Relaxed structures from a DFT study of these cases:
- (cyclopentadienyl)tris(dimethylamido)hafnium adsorbed on a full inhibitor layer of benzaldehyde (bound by benzaldehyde → C7H5O* + ½ H2; 2.5 per nm²) on bare Ru(0001)
- the reaction HfCp(NMe2)3 → C11H22HfN3* + H* (by C-H scission; HfCp(NMe2)3 = (cyclopentadienyl)tris(dimethylamido)hafnium) at a full inhibitor layer of benzaldehyde (bound by benzaldehyde → C7H5O* + ½ H2; 2.5 per nm²) on bare Ru(0001)
- the reaction [C7H5O]* + HfCp(NMe2)3 → NMe2* + [C7H5O]Hf(C5H5)(NMe2)2* (HfCp(NMe2)3 = (cyclopentadienyl)tris(dimethylamido)hafnium) at a full inhibitor layer of benzaldehyde (bound by benzaldehyde → C7H5O* + ½ H2; 2.5 per nm²) on bare Ru(0001)
- the reaction HfCp(NMe2)3 → Hf(C5H5)(NMe2)2* + NMe2* (HfCp(NMe2)3 = (cyclopentadienyl)tris(dimethylamido)hafnium) at a full inhibitor layer of benzaldehyde (bound by benzaldehyde → C7H5O* + ½ H2; 2.5 per nm²) on bare Ru(0001)
- (cyclopentadienyl)tris(dimethylamido)hafnium adsorbed on a full inhibitor layer of benzaldehyde (bound by benzaldehyde → C7H5O* + ½ H2; 2.5 per nm²), less one molecule per cell, on bare Ru(0001)
- the reaction HfCp(NMe2)3 → C11H22HfN3* + H* (by C-H scission; HfCp(NMe2)3 = (cyclopentadienyl)tris(dimethylamido)hafnium) at a full inhibitor layer of benzaldehyde (bound by benzaldehyde → C7H5O* + ½ H2; 2.5 per nm²), less one molecule per cell, on bare Ru(0001)
- the reaction [C7H5O]* + HfCp(NMe2)3 → NMe2* + [C7H5O]Hf(C5H5)(NMe2)2* (HfCp(NMe2)3 = (cyclopentadienyl)tris(dimethylamido)hafnium) at a full inhibitor layer of benzaldehyde (bound by benzaldehyde → C7H5O* + ½ H2; 2.5 per nm²), less one molecule per cell, on bare Ru(0001)
- the reaction HfCp(NMe2)3 → Hf(C5H5)(NMe2)2* + NMe2* (HfCp(NMe2)3 = (cyclopentadienyl)tris(dimethylamido)hafnium) at a full inhibitor layer of benzaldehyde (bound by benzaldehyde → C7H5O* + ½ H2; 2.5 per nm²), less one molecule per cell, on bare Ru(0001)

They can include metastable forms and reference structures, such as a clean host or a free molecule. Learned potentials proposed many of the starting structures, and made any amorphous part.

A slab (C39H43HfN3O4Ru100), relaxed in r2SCAN+rVV10 with the first 50 atoms held:
190
Lattice="13.485 0 0 -6.7425 11.6784 0 0 0 30" pbc="T T F"
Ru 0 1.557 6
Ru 2.697 1.557 6
Ru 5.394 1.557 6
Ru 8.091 1.557 6
Ru 10.788 1.557 6
Ru -1.349 3.893 6
Ru 1.348 3.893 6
Ru 4.045 3.893 6
Ru 6.742 3.893 6
Ru 9.439 3.893 6
Ru -2.697 6.229 6
Ru 0 6.229 6
Ru 2.697 6.229 6
Ru 5.394 6.229 6
Ru 8.091 6.229 6
Ru -4.046 8.564 6
Ru -1.349 8.564 6
Ru 1.348 8.564 6
Ru 4.045 8.564 6
Ru 6.742 8.564 6
Ru -5.394 10.9 6
Ru -2.697 10.9 6
Ru 0 10.9 6
Ru 2.697 10.9 6
Ru 5.394 10.9 6
Ru 1.348 0.779 8.126
Ru 4.045 0.779 8.126
Ru 6.742 0.779 8.126
Ru 9.439 0.779 8.126
Ru 12.136 0.779 8.126
Ru 0 3.114 8.126
Ru 2.697 3.114 8.126
Ru 5.394 3.114 8.126
Ru 8.091 3.114 8.126
Ru 10.788 3.114 8.126
Ru -1.349 5.45 8.126
Ru 1.348 5.45 8.126
Ru 4.045 5.45 8.126
Ru 6.742 5.45 8.126
Ru 9.439 5.45 8.126
Ru -2.697 7.786 8.126
Ru 0 7.786 8.126
Ru 2.697 7.786 8.126
Ru 5.394 7.786 8.126
Ru 8.091 7.786 8.126
Ru -4.046 10.121 8.126
Ru -1.349 10.121 8.126
Ru 1.348 10.121 8.126
Ru 4.045 10.121 8.126
Ru 6.742 10.121 8.126
Ru 8.099 1.544 10.243
Ru 2.711 1.551 10.23
Ru 10.808 1.552 10.243
Ru -1.353 3.888 10.244
Ru 1.352 3.878 10.239
Ru 4.049 3.896 10.24
Ru 6.745 3.887 10.238
Ru 9.444 3.873 10.245
Ru -2.684 6.227 10.228
Ru 0 6.221 10.229
Ru 2.692 6.226 10.231
Ru 5.401 6.244 10.233
Ru 8.097 6.233 10.244
Ru 1.337 8.548 10.237
Ru -5.393 10.877 10.232
Ru -0.008 10.902 10.24
Ru 2.71 10.913 10.239
Ru -0.014 1.551 10.267
Ru 5.402 1.558 10.251
Ru -4.039 8.565 10.265
Ru -1.339 8.559 10.26
Ru 4.051 8.563 10.271
Ru 6.752 8.56 10.277
Ru -2.689 10.885 10.254
Ru 5.383 10.919 10.276
Ru 1.349 0.768 12.234
Ru 4.046 0.777 12.306
Ru 6.743 0.764 12.327
Ru -0.039 3.094 12.33
Ru 2.732 3.07 12.316
Ru 5.375 3.095 12.333
Ru 10.778 3.092 12.292
Ru -1.374 5.43 12.271
Ru 9.441 5.413 12.3
Ru 4.03 5.466 12.303
Ru 6.774 5.451 12.323
Ru -2.658 7.737 12.288
Ru -0.019 7.77 12.294
Ru 2.683 7.818 12.344
Ru 5.417 7.782 12.299
Ru 1.351 10.117 12.266
Ru 4.059 10.136 12.298
Ru 6.74 10.114 12.296
Ru 9.379 0.792 12.394
Ru 12.197 0.785 12.432
Ru 8.102 3.102 12.351
Ru 1.329 5.446 12.379
Ru 8.079 7.796 12.382
Ru -3.989 10.132 12.359
Ru -1.358 10.108 12.372
C 1.698 3.713 13.91
C 7.033 3.868 13.946
C 8.385 0.151 14.095
C -2.474 10.34 14.066
O -3.245 11.435 14.066
H 6.52 10.189 14.211
O 5.924 3.299 14.334
C 9.222 6.869 14.316
O 1.594 10.539 14.263
O 0.625 3.07 14.387
C 2.086 5.047 14.381
C 3.509 5.395 14.405
C 8.946 5.453 14.357
C 3.855 6.779 14.414
C 7.5 5.122 14.469
C 1.082 6.073 14.493
H -3.236 7.19 14.51
C 1.488 7.459 14.494
C 2.866 7.81 14.505
H 4.33 10.794 14.493
H -5.61 11.407 14.52
C 8.177 7.807 14.639
H 4.872 7.055 14.669
H -1.074 8.177 14.73
N 12.652 0.511 14.759
H 4.217 4.664 14.786
H 0.074 5.818 14.8
H 0.798 8.233 14.809
C 6.865 11.104 14.819
H 9.644 4.824 14.909
H -4.98 8.813 14.872
H 3.151 8.792 14.86
H 9.163 2.58 15.038
H 10.585 0.7 15.112
C 4.627 11.633 15.172
C 7.871 0.894 15.268
H -1.757 4.288 15.311
H 2.459 1.348 15.424
H 3.647 2.632 15.373
C 6.748 5.97 15.371
C 7.074 7.289 15.422
C -2.489 9.63 15.36
C -1.67 8.518 15.57
C 8.387 2.132 15.653
H 6.952 10.648 15.817
H -0.255 11.009 15.77
H 5.912 5.556 15.924
H 6.516 7.982 16.046
C 6.876 0.298 16.061
C 2.989 2.078 16.055
H 4.636 11.187 16.174
C -1.511 3.935 16.305
H -3.944 10.926 16.304
Hf 0.225 2.164 16.387
C -3.302 10.062 16.424
H 10.583 2.212 16.595
H 3.631 1.493 16.729
C 7.922 2.769 16.795
N 2.062 2.931 16.771
C -1.663 7.839 16.776
H 0.21 5.219 16.898
H -1.026 6.975 16.908
C 11.394 2.818 16.96
H 3.461 4.491 16.965
H 8.343 3.725 17.087
C -0.478 4.423 17.135
C 6.392 0.948 17.183
C 6.911 2.188 17.552
C 2.754 3.907 17.569
C -3.311 9.364 17.623
H 5.539 11.269 17.616
N 0.667 0.581 17.714
H 5.611 0.483 17.775
C -2.492 8.256 17.811
H 2.059 4.602 18.039
C -1.436 2.642 18.198
H 6.865 10.267 18.213
C 6.452 11.289 18.206
C -0.431 3.624 18.303
H 2.529 1.301 18.428
H 6.535 2.695 18.433
H 3.343 3.428 18.368
H -3.966 9.688 18.422
C 1.663 0.738 18.762
H -2.505 7.717 18.751
H 11.837 1.871 18.922
H 0.268 3.726 19.118
H -4.73 11.441 19.126
H 6.151 11.508 19.246
H 1.244 1.257 19.644

A slab (C28H20O4Ru100), relaxed in r2SCAN+rVV10 with the first 50 atoms held:
152
Lattice="13.485 0 0 -6.7425 11.6784 0 0 0 27.5" pbc="T T F"
Ru 0 1.557 6
Ru 2.697 1.557 6
Ru 5.394 1.557 6
Ru 8.091 1.557 6
Ru 10.788 1.557 6
Ru -1.349 3.893 6
Ru 1.348 3.893 6
Ru 4.045 3.893 6
Ru 6.742 3.893 6
Ru 9.439 3.893 6
Ru -2.697 6.229 6
Ru 0 6.229 6
Ru 2.697 6.229 6
Ru 5.394 6.229 6
Ru 8.091 6.229 6
Ru -4.046 8.564 6
Ru -1.349 8.564 6
Ru 1.348 8.564 6
Ru 4.045 8.564 6
Ru 6.742 8.564 6
Ru -5.394 10.9 6
Ru -2.697 10.9 6
Ru 0 10.9 6
Ru 2.697 10.9 6
Ru 5.394 10.9 6
Ru 1.348 0.779 8.126
Ru 4.045 0.779 8.126
Ru 6.742 0.779 8.126
Ru 9.439 0.779 8.126
Ru 12.136 0.779 8.126
Ru 0 3.114 8.126
Ru 2.697 3.114 8.126
Ru 5.394 3.114 8.126
Ru 8.091 3.114 8.126
Ru 10.788 3.114 8.126
Ru -1.349 5.45 8.126
Ru 1.348 5.45 8.126
Ru 4.045 5.45 8.126
Ru 6.742 5.45 8.126
Ru 9.439 5.45 8.126
Ru -2.697 7.786 8.126
Ru 0 7.786 8.126
Ru 2.697 7.786 8.126
Ru 5.394 7.786 8.126
Ru 8.091 7.786 8.126
Ru -4.046 10.121 8.126
Ru -1.349 10.121 8.126
Ru 1.348 10.121 8.126
Ru 4.045 10.121 8.126
Ru 6.742 10.121 8.126
Ru 2.7 1.555 10.226
Ru 5.399 1.566 10.238
Ru 8.088 1.55 10.224
Ru -1.348 3.885 10.24
Ru 1.352 3.877 10.243
Ru 6.75 3.886 10.24
Ru 9.441 3.887 10.241
Ru -2.693 6.232 10.235
Ru -0.003 6.229 10.227
Ru 2.702 6.226 10.231
Ru 5.41 6.233 10.231
Ru 1.346 8.553 10.243
Ru -5.403 10.879 10.242
Ru -0.008 10.906 10.235
Ru 2.703 10.894 10.23
Ru -0.004 1.56 10.259
Ru 10.791 1.56 10.255
Ru 4.047 3.896 10.251
Ru 8.096 6.225 10.262
Ru -4.045 8.569 10.262
Ru -1.345 8.567 10.267
Ru 4.051 8.556 10.264
Ru 6.747 8.563 10.252
Ru -2.69 10.887 10.252
Ru 5.394 10.899 10.261
Ru 1.311 0.759 12.264
Ru 4.024 0.789 12.287
Ru 9.478 0.793 12.279
Ru 12.125 0.758 12.297
Ru 8.119 3.023 12.344
Ru 2.718 3.074 12.344
Ru 5.374 3.085 12.336
Ru 10.792 3.088 12.291
Ru -1.351 5.445 12.259
Ru 1.337 5.455 12.35
Ru 4.028 5.46 12.311
Ru -2.662 7.739 12.282
Ru -0.006 7.769 12.303
Ru 2.695 7.83 12.348
Ru 5.409 7.816 12.287
Ru 1.353 10.141 12.278
Ru 6.717 10.139 12.295
Ru 4.088 10.152 12.288
Ru 6.78 0.711 12.417
Ru -0.023 3.082 12.352
Ru 6.769 5.474 12.387
Ru 9.492 5.454 12.367
Ru 8.077 7.813 12.419
Ru -1.371 10.112 12.37
Ru -4.031 10.153 12.378
C 1.686 3.733 13.973
C 7.07 3.671 13.954
O -3.28 11.427 14.033
C -2.479 10.354 14.064
O 1.212 10.61 14.304
C 0.497 11.671 14.265
O 0.586 3.194 14.378
O 5.904 3.319 14.36
C 7.684 4.928 14.389
C 2.064 5.1 14.377
C 3.475 5.494 14.414
C 9.123 5.059 14.465
C 6.824 6.05 14.538
C 1.015 6.076 14.478
C 9.671 6.367 14.499
C 3.743 6.905 14.455
C 1.347 7.481 14.458
C 8.806 7.534 14.536
C 2.715 7.887 14.516
C 7.399 7.378 14.579
H 4.728 7.258 14.736
H -1.251 8.078 14.743
H 9.696 4.208 14.816
H 0.027 5.761 14.801
H 0.626 8.224 14.781
H 4.175 4.794 14.862
H -2.799 6.487 14.854
H -4.257 8.457 14.904
H 2.95 8.886 14.863
H 5.849 5.856 14.952
H 6.805 8.201 14.961
H 4.967 1.236 15.145
C -2.386 9.75 15.402
C 6.957 0.576 15.591
C -1.663 8.575 15.618
C 5.739 1.179 15.899
H 8.901 0.029 16.327
H -3.55 11.286 16.354
C -2.986 10.376 16.507
C 7.955 0.497 16.574
C -1.518 8.04 16.886
H -0.951 7.127 17.028
C 5.516 1.688 17.17
H 4.561 2.146 17.402
C 7.738 1.032 17.832
C -2.843 9.84 17.777
C -2.105 8.677 17.975
C 6.514 1.626 18.135
H 8.52 0.988 18.58
H -3.303 10.339 18.622
H -1.991 8.267 18.972
H 6.343 2.041 19.121

A slab (C39H43HfN3O4Ru100), relaxed in r2SCAN+rVV10 with the first 50 atoms held:
190
Lattice="13.485 0 0 -6.7425 11.6784 0 0 0 30" pbc="T T F"
Ru 0 1.557 6
Ru 2.697 1.557 6
Ru 5.394 1.557 6
Ru 8.091 1.557 6
Ru 10.788 1.557 6
Ru -1.349 3.893 6
Ru 1.348 3.893 6
Ru 4.045 3.893 6
Ru 6.742 3.893 6
Ru 9.439 3.893 6
Ru -2.697 6.229 6
Ru 0 6.229 6
Ru 2.697 6.229 6
Ru 5.394 6.229 6
Ru 8.091 6.229 6
Ru -4.046 8.564 6
Ru -1.349 8.564 6
Ru 1.348 8.564 6
Ru 4.045 8.564 6
Ru 6.742 8.564 6
Ru -5.394 10.9 6
Ru -2.697 10.9 6
Ru 0 10.9 6
Ru 2.697 10.9 6
Ru 5.394 10.9 6
Ru 1.348 0.779 8.126
Ru 4.045 0.779 8.126
Ru 6.742 0.779 8.126
Ru 9.439 0.779 8.126
Ru 12.136 0.779 8.126
Ru 0 3.114 8.126
Ru 2.697 3.114 8.126
Ru 5.394 3.114 8.126
Ru 8.091 3.114 8.126
Ru 10.788 3.114 8.126
Ru -1.349 5.45 8.126
Ru 1.348 5.45 8.126
Ru 4.045 5.45 8.126
Ru 6.742 5.45 8.126
Ru 9.439 5.45 8.126
Ru -2.697 7.786 8.126
Ru 0 7.786 8.126
Ru 2.697 7.786 8.126
Ru 5.394 7.786 8.126
Ru 8.091 7.786 8.126
Ru -4.046 10.121 8.126
Ru -1.349 10.121 8.126
Ru 1.348 10.121 8.126
Ru 4.045 10.121 8.126
Ru 6.742 10.121 8.126
Ru -0.026 1.546 10.248
Ru 10.831 1.535 10.238
Ru 2.702 1.573 10.211
Ru 8.085 1.558 10.198
Ru 1.338 3.887 10.249
Ru 6.747 3.9 10.229
Ru 9.449 3.9 10.221
Ru -2.699 6.24 10.229
Ru -0.007 6.227 10.244
Ru -4.049 8.567 10.235
Ru -1.34 8.567 10.227
Ru 1.336 8.573 10.239
Ru 4.046 8.558 10.245
Ru 6.729 8.565 10.243
Ru -5.412 10.894 10.246
Ru -0.007 10.881 10.234
Ru 2.686 10.892 10.244
Ru 5.388 10.942 10.231
Ru 5.386 1.546 10.256
Ru -1.332 3.867 10.256
Ru 4.059 3.907 10.258
Ru 2.693 6.225 10.258
Ru 5.388 6.223 10.266
Ru 8.091 6.232 10.26
Ru -2.69 10.891 10.254
Ru 6.778 0.767 12.241
Ru 1.414 0.763 12.275
Ru 4.009 0.767 12.301
Ru 9.417 0.806 12.286
Ru 2.698 3.118 12.298
Ru 5.421 3.064 12.319
Ru 8.105 3.09 12.257
Ru 10.801 3.094 12.274
Ru 9.489 5.441 12.348
Ru -1.362 5.472 12.262
Ru -2.679 7.773 12.267
Ru -0.063 7.839 12.271
Ru 2.705 7.807 12.263
Ru 5.384 7.788 12.273
Ru -4.044 10.108 12.272
Ru 4.01 10.105 12.312
Ru 1.233 5.503 12.366
Ru 3.993 5.486 12.382
Ru 6.75 5.46 12.402
Ru 8.057 7.827 12.399
Ru -1.411 10.137 12.431
Ru 6.732 10.165 12.354
Ru -0.054 3.048 12.474
Ru 1.339 10.117 12.461
C 7.154 3.62 13.939
C 5.737 11.213 14.108
C -1.924 10.809 14.245
C 4.298 11.203 14.242
O 4.209 0.255 14.342
C 10.316 0.777 14.271
C 8.904 0.744 14.427
Ru 0.411 0.878 14.402
O 6.108 3.025 14.4
C 2.483 3.383 14.409
C 1.067 3.763 14.447
C 7.653 4.93 14.386
C 9.094 5.149 14.443
C 1.782 6.166 14.419
C 3.621 9.946 14.446
O 6.464 10.16 14.426
H 10.883 1.672 14.524
C 3.499 4.406 14.488
C 0.757 5.177 14.473
C 3.188 5.788 14.485
C 6.74 6.017 14.534
C 9.579 6.485 14.478
C 7.262 7.369 14.545
C 8.663 7.61 14.525
C 1.456 11.159 14.519
C 2.169 9.934 14.566
C 0.009 2.779 14.672
H 1.51 7.178 14.706
H -1.206 8.237 14.727
H 8.387 1.627 14.778
H 2.755 2.419 14.823
H 4.472 4.082 14.832
H 9.72 4.352 14.835
H -0.25 5.464 14.767
H -2.889 6.651 14.819
H 5.753 5.83 14.937
H 6.615 8.166 14.886
H -4.442 8.555 14.898
H 4.189 9.128 14.877
H 0.465 11.189 14.944
H 3.873 6.488 14.953
H 1.698 9.103 15.078
O -0.984 3.09 15.537
C -1.51 10.196 15.533
C -1.133 8.854 15.623
H -5.596 10.186 15.999
N 1.239 0.598 16.177
H -3.956 10.827 16.253
C -5.016 10.95 16.509
H 5.078 0.374 16.595
H 5.359 11.505 16.635
C -1.396 11.005 16.674
H 3.015 1.589 16.769
H 1.538 2.579 16.827
C -0.658 8.331 16.815
H 9.559 0.682 16.873
H 8.294 4.663 16.867
H -0.19 5.115 16.931
H -0.367 7.289 16.864
C 1.933 1.577 16.98
H 8.626 2.938 17.006
H -3.517 6.283 17.254
Hf 11.792 2.852 17.427
C 11.682 0.361 17.472
C 8.827 3.91 17.461
N 10.248 4.202 17.513
C 10.344 0.817 17.602
H 1.41 4.75 17.574
H -5.106 10.785 17.594
C 0.352 4.885 17.851
C -0.542 9.142 17.94
C -0.912 10.482 17.863
H 1.828 1.331 18.047
C -3.057 5.574 17.958
H -2.005 5.835 18.055
N -0.188 3.702 18.499
H 8.374 3.92 18.466
H 0.292 5.766 18.507
C 12.381 0.73 18.641
H -0.813 11.122 18.732
H -0.059 0.54 18.833
C 10.223 1.458 18.855
H 9.955 5.74 18.939
H -0.159 8.734 18.868
H 9.334 1.929 19.244
C 11.479 1.414 19.493
H 1.646 3.35 19.469
C 0.572 3.429 19.696
H 0.262 2.5 20.167
H 0.461 4.239 20.432
H 11.704 1.841 20.458

A slab (C32H38HfN3O3Ru100), relaxed in r2SCAN+rVV10 with the first 50 atoms held:
177
Lattice="13.485 0 0 -6.7425 11.6784 0 0 0 27.5" pbc="T T F"
Ru 0 1.557 6
Ru 2.697 1.557 6
Ru 5.394 1.557 6
Ru 8.091 1.557 6
Ru 10.788 1.557 6
Ru -1.349 3.893 6
Ru 1.348 3.893 6
Ru 4.045 3.893 6
Ru 6.742 3.893 6
Ru 9.439 3.893 6
Ru -2.697 6.229 6
Ru 0 6.229 6
Ru 2.697 6.229 6
Ru 5.394 6.229 6
Ru 8.091 6.229 6
Ru -4.046 8.564 6
Ru -1.349 8.564 6
Ru 1.348 8.564 6
Ru 4.045 8.564 6
Ru 6.742 8.564 6
Ru -5.394 10.9 6
Ru -2.697 10.9 6
Ru 0 10.9 6
Ru 2.697 10.9 6
Ru 5.394 10.9 6
Ru 1.348 0.779 8.126
Ru 4.045 0.779 8.126
Ru 6.742 0.779 8.126
Ru 9.439 0.779 8.126
Ru 12.136 0.779 8.126
Ru 0 3.114 8.126
Ru 2.697 3.114 8.126
Ru 5.394 3.114 8.126
Ru 8.091 3.114 8.126
Ru 10.788 3.114 8.126
Ru -1.349 5.45 8.126
Ru 1.348 5.45 8.126
Ru 4.045 5.45 8.126
Ru 6.742 5.45 8.126
Ru 9.439 5.45 8.126
Ru -2.697 7.786 8.126
Ru 0 7.786 8.126
Ru 2.697 7.786 8.126
Ru 5.394 7.786 8.126
Ru 8.091 7.786 8.126
Ru -4.046 10.121 8.126
Ru -1.349 10.121 8.126
Ru 1.348 10.121 8.126
Ru 4.045 10.121 8.126
Ru 6.742 10.121 8.126
Ru 8.081 1.548 10.211
Ru 0.011 1.562 10.219
Ru 2.703 1.552 10.24
Ru 10.783 1.562 10.243
Ru -1.347 3.897 10.238
Ru 6.75 3.885 10.244
Ru 9.444 3.898 10.243
Ru -2.697 6.241 10.229
Ru 2.71 6.226 10.248
Ru 5.389 6.23 10.245
Ru 8.084 6.234 10.236
Ru 1.35 8.557 10.231
Ru 4.046 8.574 10.249
Ru 0 10.885 10.247
Ru 5.391 10.912 10.242
Ru 5.387 1.555 10.257
Ru 1.355 3.893 10.256
Ru 4.055 3.887 10.253
Ru 0.005 6.219 10.252
Ru -4.047 8.561 10.253
Ru -1.344 8.56 10.251
Ru 6.736 8.571 10.25
Ru -5.388 10.898 10.252
Ru -2.692 10.893 10.261
Ru 2.692 10.898 10.257
Ru 4.076 0.737 12.287
Ru 6.724 0.748 12.271
Ru 1.387 0.769 12.273
Ru 12.167 0.785 12.311
Ru 5.416 3.074 12.326
Ru 8.112 3.084 12.311
Ru 10.778 3.113 12.331
Ru -1.38 5.484 12.344
Ru 4.027 5.48 12.278
Ru 9.424 5.473 12.316
Ru -2.648 7.792 12.299
Ru -0.049 7.775 12.287
Ru 2.714 7.784 12.27
Ru 5.378 7.757 12.289
Ru -4.013 10.141 12.287
Ru -1.366 10.101 12.283
Ru 6.77 10.154 12.317
Ru 9.406 0.792 12.352
Ru 0.034 3.103 12.38
Ru 2.728 3.072 12.39
Ru 1.378 5.464 12.363
Ru 6.731 5.456 12.366
Ru 8.07 7.835 12.358
Ru 1.32 10.063 12.427
Ru 4.016 10.116 12.393
C 7.115 3.707 13.967
C -1.332 4.221 13.969
C 5.386 11.26 13.959
O 6.021 3.15 14.386
O 11.209 3.442 14.385
C 0.057 4.026 14.399
C 7.506 5.061 14.385
C 8.919 5.428 14.437
O 6.38 10.545 14.38
C 3.998 11.057 14.405
C 8.455 0.333 14.493
C 9.858 0.54 14.464
C 1.994 2.493 14.523
C 0.559 2.692 14.516
C 2.881 3.607 14.528
C 2.345 4.952 14.512
C 0.946 5.178 14.475
C 6.478 6.056 14.491
C 9.243 6.815 14.485
C 6.851 7.45 14.466
C 8.228 7.829 14.521
C 3.478 9.727 14.522
C 1.163 10.672 14.541
C 2.034 9.545 14.551
H 7.816 1.154 14.805
H 10.276 1.476 14.815
H 9.624 4.704 14.831
H 5.487 5.774 14.829
H -3.235 7.107 14.772
H 6.13 8.21 14.755
H -3.124 10.153 14.769
H 2.375 1.534 14.854
H -0.091 1.897 14.858
H 3.899 3.465 14.871
H 2.99 5.758 14.854
H 0.534 6.102 14.863
H 1.645 8.602 14.923
H -5.004 8.82 14.875
H 4.108 8.93 14.899
H 0.159 10.561 14.931
H 5.31 0.51 15.203
H -0.85 8.802 15.477
C -3.231 10.909 15.54
H -1.405 7.135 15.568
C 4.423 0.287 15.781
C -1.023 7.975 16.173
C -4.263 10.993 16.511
H -0.041 7.653 16.567
H -5.124 10.343 16.578
C 3.958 1.014 16.905
H 8.144 0.303 17.184
H 6.628 1.217 17.19
N -1.929 8.348 17.234
C 2.755 0.421 17.347
H 4.435 1.88 17.341
H -2.863 6.452 17.357
Hf -2.179 10.324 17.742
C 7.221 0.496 17.751
H 1.479 9.73 17.909
C -2.338 7.183 17.992
N -0.254 10.948 17.983
H 2.159 0.745 18.187
H -1.471 6.66 18.43
C 0.634 9.957 18.578
H 7.523 0.967 18.698
H -3.003 7.466 18.809
H 0.103 9.023 18.784
H -4.778 9.547 18.971
H 1.057 10.319 19.526
N -2.879 10.163 19.645
C -4.26 9.808 19.898
H -4.817 10.631 20.374
H -4.333 8.937 20.565
H -1.154 10.771 20.668
C -2.187 10.49 20.872
H -2.669 11.33 21.397
H -2.181 9.638 21.568

A slab (C32H38HfN3O3Ru100), relaxed in r2SCAN+rVV10 with the first 50 atoms held:
177
Lattice="13.485 0 0 -6.7425 11.6784 0 0 0 27.5" pbc="T T F"
Ru 0 1.557 6
Ru 2.697 1.557 6
Ru 5.394 1.557 6
Ru 8.091 1.557 6
Ru 10.788 1.557 6
Ru -1.349 3.893 6
Ru 1.348 3.893 6
Ru 4.045 3.893 6
Ru 6.742 3.893 6
Ru 9.439 3.893 6
Ru -2.697 6.229 6
Ru 0 6.229 6
Ru 2.697 6.229 6
Ru 5.394 6.229 6
Ru 8.091 6.229 6
Ru -4.046 8.564 6
Ru -1.349 8.564 6
Ru 1.348 8.564 6
Ru 4.045 8.564 6
Ru 6.742 8.564 6
Ru -5.394 10.9 6
Ru -2.697 10.9 6
Ru 0 10.9 6
Ru 2.697 10.9 6
Ru 5.394 10.9 6
Ru 1.348 0.779 8.126
Ru 4.045 0.779 8.126
Ru 6.742 0.779 8.126
Ru 9.439 0.779 8.126
Ru 12.136 0.779 8.126
Ru 0 3.114 8.126
Ru 2.697 3.114 8.126
Ru 5.394 3.114 8.126
Ru 8.091 3.114 8.126
Ru 10.788 3.114 8.126
Ru -1.349 5.45 8.126
Ru 1.348 5.45 8.126
Ru 4.045 5.45 8.126
Ru 6.742 5.45 8.126
Ru 9.439 5.45 8.126
Ru -2.697 7.786 8.126
Ru 0 7.786 8.126
Ru 2.697 7.786 8.126
Ru 5.394 7.786 8.126
Ru 8.091 7.786 8.126
Ru -4.046 10.121 8.126
Ru -1.349 10.121 8.126
Ru 1.348 10.121 8.126
Ru 4.045 10.121 8.126
Ru 6.742 10.121 8.126
Ru 0.012 1.564 10.218
Ru 2.703 1.554 10.241
Ru 8.078 1.55 10.212
Ru 10.781 1.562 10.24
Ru -1.347 3.897 10.237
Ru 6.751 3.887 10.243
Ru 9.442 3.897 10.243
Ru -2.695 6.24 10.229
Ru 2.71 6.226 10.249
Ru 5.391 6.228 10.245
Ru 8.084 6.235 10.239
Ru -4.047 8.561 10.247
Ru 1.349 8.554 10.231
Ru 4.046 8.572 10.249
Ru 6.736 8.573 10.248
Ru 0 10.888 10.249
Ru 2.692 10.898 10.249
Ru 5.393 10.912 10.242
Ru 5.387 1.555 10.254
Ru 1.356 3.893 10.259
Ru 4.053 3.887 10.253
Ru 0.004 6.219 10.252
Ru -1.345 8.56 10.252
Ru -5.388 10.897 10.252
Ru -2.694 10.892 10.264
Ru 4.073 0.736 12.286
Ru 1.39 0.766 12.273
Ru 6.719 0.754 12.277
Ru 9.407 0.79 12.337
Ru 12.162 0.791 12.306
Ru 5.414 3.078 12.325
Ru 8.109 3.086 12.316
Ru 10.777 3.106 12.328
Ru -1.379 5.477 12.345
Ru 4.028 5.483 12.278
Ru 9.43 5.477 12.316
Ru -2.651 7.791 12.299
Ru -0.053 7.771 12.29
Ru 2.712 7.788 12.272
Ru 5.38 7.76 12.282
Ru -4.013 10.141 12.288
Ru -1.377 10.108 12.289
Ru 6.769 10.159 12.32
Ru 0.038 3.102 12.381
Ru 2.729 3.073 12.399
Ru 1.381 5.466 12.37
Ru 6.737 5.464 12.371
Ru 8.066 7.836 12.362
Ru 1.322 10.06 12.401
Ru 4.019 10.119 12.387
C 7.114 3.738 13.965
C -1.334 4.202 13.967
C 5.366 11.282 13.96
C 9.797 0.507 14.45
O 6.001 3.209 14.376
O 11.212 3.414 14.381
C 0.055 4.023 14.402
C 7.531 5.079 14.39
C 8.953 5.404 14.439
O 6.364 10.569 14.374
C 3.98 11.056 14.401
C 8.4 0.242 14.471
C 2.02 2.53 14.544
C 0.581 2.699 14.521
C 2.883 3.66 14.532
C 2.323 4.996 14.515
C 0.92 5.192 14.481
C 6.536 6.106 14.496
C 9.328 6.775 14.474
C 6.959 7.489 14.481
C 8.347 7.825 14.517
C 2.074 9.475 14.528
C 3.506 9.709 14.518
C 1.159 10.565 14.524
H 7.723 1.034 14.777
H 10.175 1.456 14.813
H 9.638 4.653 14.816
H 5.539 5.859 14.844
H -3.136 7.02 14.753
H 6.263 8.269 14.776
H 2.421 1.583 14.892
H -0.058 1.893 14.859
H 3.904 3.543 14.874
H 2.953 5.812 14.86
H 0.486 6.107 14.867
H 1.718 8.51 14.875
H -4.847 8.811 14.864
H 4.166 8.933 14.887
H 0.153 10.409 14.894
H -2.507 10.723 14.949
H -0.392 8.112 15.237
H 5.202 1.472 15.48
H -1.976 8.784 15.579
C -2.637 11.256 15.883
C -1.131 8.28 16.047
C 4.606 0.87 16.153
H -1.463 7.278 16.368
H 8.364 2.137 16.613
C -3.353 10.809 17.023
H 9.395 0.015 17.084
H 6.678 2.43 17.059
H -3.846 9.853 17.132
H 1.283 8.035 17.235
N -0.596 9.037 17.15
C 7.598 1.944 17.381
C 4.202 1.226 17.462
N 7.402 0.526 17.597
Hf -0.967 10.981 17.785
C 0.391 8.234 17.854
C 1.93 11.566 17.903
C 3.445 0.154 17.999
H 4.438 2.149 17.973
H -0.028 7.256 18.135
H 1.809 10.492 18.066
H 7.947 2.441 18.299
H 9.128 0.31 18.812
H 0.719 8.728 18.77
H 3.001 0.12 18.983
H -2.154 9.007 19.638
N -0.878 10.671 19.798
H 7.093 0.602 20.33
C -1.708 9.649 20.403
C -0.274 11.52 20.801
H -2.525 10.08 21.003
H -1.122 9.003 21.074
H 5.712 0.355 21.415
H 0.355 10.937 21.491
